Relaxed crystal structures

Cu2V6O15 (P-1), relaxed in r2SCAN:
{"group": "P-1", "cell": {"a": 3.631, "b": 7.787, "c": 10.041, "alpha": 105.55, "beta": 90.46, "gamma": 103.33}, "sites": [["Cu", "2i", 0.4478, 0.0647, 0.3516], ["V", "2i", 0.1158, 0.2252, 0.1164], ["V", "2i", 0.2852, 0.5752, 0.4077], ["V", "2i", 0.3336, 0.663, 0.0938], ["O", "1a", 0, 0, 0], ["O", "2i", 0.1123, 0.1938, 0.2729], ["O", "2i", 0.188, 0.3764, 0.9565], ["O", "2i", 0.2447, 0.4866, 0.5743], ["O", "2i", 0.2604, 0.5212, 0.2226], ["O", "2i", 0.3655, 0.7359, 0.9171], ["O", "2i", 0.4015, 0.8001, 0.4657], ["O", "2i", 0.4353, 0.8644, 0.2049]]}

Rh3V2O10 (P21/c), relaxed in r2SCAN:
{"group": "P2_1/c", "cell": {"a": 3.057, "b": 22.382, "c": 5.414, "beta": 123.64}, "sites": [["Rh", "2a", 0, 0, 0], ["Rh", "4e", 0.0798, 0.2009, 0.0535], ["V", "4e", 0.1635, 0.1012, 0.5343], ["O", "4e", 0.2305, 0.6582, 0.2494], ["O", "4e", 0.2394, 0.6381, 0.7754], ["O", "4e", 0.3075, 0.0596, 0.3228], ["O", "4e", 0.3113, 0.0429, 0.81], ["O", "4e", 0.3939, 0.2411, 0.8675]]}

Ag3V4O12 (C2), relaxed in r2SCAN:
{"group": "C2", "cell": {"a": 10.496, "b": 9.247, "c": 5.888, "beta": 105.65}, "sites": [["Ag", "2a", 0, 0.913, 0], ["Ag", "2b", 0, 0.0921, 0.5], ["Ag", "2a", 0, 0.3005, 0], ["V", "4c", 0.2947, 0.1012, 0.0278], ["V", "4c", 0.2985, 0.9229, 0.5245], ["O", "4c", 0.1282, 0.101, 0.949], ["O", "4c", 0.1354, 0.9219, 0.4405], ["O", "4c", 0.3423, 0.2705, 0.0381], ["O", "4c", 0.3548, 0.755, 0.5448], ["O", "4c", 0.3542, 0.0038, 0.8143], ["O", "4c", 0.3561, 1.0168, 0.3071]]}

Rh3V2O10 (P21/c), relaxed in r2SCAN:
{"group": "P2_1/c", "cell": {"a": 7.793, "b": 7.845, "c": 7.324, "beta": 120.9}, "sites": [["Rh", "2a", 0, 0, 0], ["Rh", "4e", 0.7605, 0.2428, 0.5175], ["V", "4e", 0.2583, 0.1286, 0.7528], ["O", "4e", 0.7824, 0.1512, 0.7815], ["O", "4e", 0.7888, 0.0044, 0.0833], ["O", "4e", 0.4707, 0.2415, 0.8833], ["O", "4e", 0.2506, 0.9955, 0.5723], ["O", "4e", 0.0596, 0.2241, 0.1527]]}
